Relaxed point defects in BaCu2O4 (I41/a)

Each is one defect in a periodic cell, named by the atoms that it adds and removes. Nearby atoms may have rearranged, and its site needn't be the most stable one. Unless it was free, the lattice is the bulk crystal's, which may come from another functional.

O in place of one Ba atom (Ba9Cu20O41, charge +1, atomic moments summing to 0.9 μB), loosely relaxed in r2SCAN:
70
Lattice="0 0 -9.4564 9.4046 3.1349 -4.7282 3.1349 -9.4046 -4.7282" pbc="T T T"
O 11.576 -6.217 -17.337
Cu 10.921 -4.681 -16.573
O 8.355 -6.268 -15.8
O 10.281 -3.162 -15.782
O 10.768 -5.628 -15.013
O 7.847 -3.838 -14.942
Cu 9.275 -6.316 -14.238
Cu 9.353 -3.112 -14.191
Cu 9.33 0.005 -14.179
O 7.781 -7.012 -13.467
O 4.62 -8.784 -13.438
O 10.761 -2.237 -13.448
O 7.793 -0.652 -13.434
Ba 6.293 -4.708 -12.958
O 10.182 -6.371 -12.653
O 8.463 -3.08 -12.594
O 4.133 -6.345 -12.518
O 10.133 0.125 -12.53
Cu 10.85 -1.391 -11.875
Cu 4.757 -7.922 -11.809
Cu 4.703 -1.602 -11.828
Cu 7.81 -1.542 -11.827
O 7.322 -6.319 -11.054
O 5.332 -3.115 -11.01
O 7.193 -0.009 -11.032
Ba 9.505 -4.68 -10.725
Ba 9.354 1.744 -10.474
Ba 3.214 -4.947 -10.435
O 4.71 -0.627 -10.278
O 4.896 -7.045 -10.211
O 1.518 -2.673 -10.222
O 7.822 -2.474 -10.25
Cu 6.37 -6.25 -9.491
Cu 6.301 -3.112 -9.454
Cu 6.231 -0.014 -9.473
O 7.874 -5.537 -8.733
O 11.099 -3.752 -8.709
O 7.752 0.61 -8.667
O 4.776 -3.693 -8.636
Ba 3.094 -1.582 -8.34
Ba 9.41 -1.556 -8.26
O 5.417 -6.12 -7.929
O 7.233 -3.146 -7.869
O 5.307 -0.021 -7.888
O 2.864 -7.057 -7.202
Cu 7.827 -4.694 -7.109
Cu 4.756 -4.643 -7.082
Cu 4.687 1.519 -7.126
Cu 7.785 1.571 -7.115
O 2.439 -6.099 -6.419
O 3.964 -3.161 -6.334
O 2.249 -0.058 -6.328
O 8.453 0.055 -6.333
Ba 6.06 -7.873 -6.106
Ba 6.225 -1.605 -5.918
O 4.766 -5.562 -5.469
O 1.566 -3.81 -5.473
O 4.654 0.636 -5.517
O 7.824 2.488 -5.528
Cu 3.123 -3.18 -4.709
Cu 3.156 -0.055 -4.725
Cu 9.367 3.071 -4.734
Cu 3.262 -6.241 -4.647
O 4.667 -2.537 -3.957
O 1.719 -0.825 -3.893
Ba 6.253 1.571 -3.539
O 4.108 -0.069 -3.174
O 2.291 -3.255 -3.078
Cu 1.622 -1.75 -2.316
O 0.958 -0.26 -1.541
